Crystal record: CuIn3As2S2 (P-4m2)

This crystal was built from AgIn3As2S2 (P-4m2; itself a constructed crystal) by replacing Ag by Cu.

GPAW relaxed the cell in PBEsol, with GPAW's PBE PAW data sets, plane waves to 550 eV, Gaussian smearing of 0.02 eV. That geometry also served for the hybrid HSE06 (VASP). A copy was also relaxed with the machine-learned potential PET-MAD-S 1.6 and r2SCAN (VASP).

Computing times, on virtual CPUs of a shared Intel Xeon server
Method | k-points | One run
PBEsol (GPAW) | 6×6×2 | 72 s on 2 CPUs
r2SCAN (VASP) | 6×6×2 | not given
HSE06 (VASP) | 3×3×1 | not given
PET-MAD-S 1.6 | n/a | under 1 s on 1 CPU
One run is the wall time to compute the 8-atom cell from scratch, at fixed geometry with those k-points, plus any analysis of its bands, orbitals and charges, which differs between methods.

The formation energy's elemental references include the S8 molecule.

The crystal is tetragonal (P-4m2). Its primitive cell in fractional coordinates:
a, b, c = 4.148, 4.148, 11.296 Å; α, β, γ = 90°, 90°, 90°
S 0 0.5 0.9053
S 0.5 0 0.0947
As 0 0.5 0.3608
As 0.5 0 0.6392
Cu 0 0 0
In 0 0 0.5
In 0.5 0.5 0.2224
In 0.5 0.5 0.7776

Cu has 4 S at 2.33 Å.

At 0 K, PBEsol finds no imaginary vibration at the zone centre.

Property | Method and value
Band gap (eV) | PBEsol gives 0.00, HSE06 gives 0.67, r2SCAN gives 0.00
Formation energy (eV/atom) | PBEsol gives −0.331, PET-MAD-S 1.6 gives −0.496, r2SCAN gives −0.488
Volume per atom (Å³) | PBEsol gives 24.29, PET-MAD-S 1.6 gives 24.65, r2SCAN gives 24.75
Bulk modulus (GPa) | PBEsol gives 65, PET-MAD-S 1.6 gives 60, r2SCAN gives 64
Shear modulus (GPa) | PBEsol gives 25, PET-MAD-S 1.6 gives 27, r2SCAN gives 26
Debye temperature from elasticity (K) | PBEsol gives 249, PET-MAD-S 1.6 gives 259, r2SCAN gives 256

It has no band gap in PBEsol.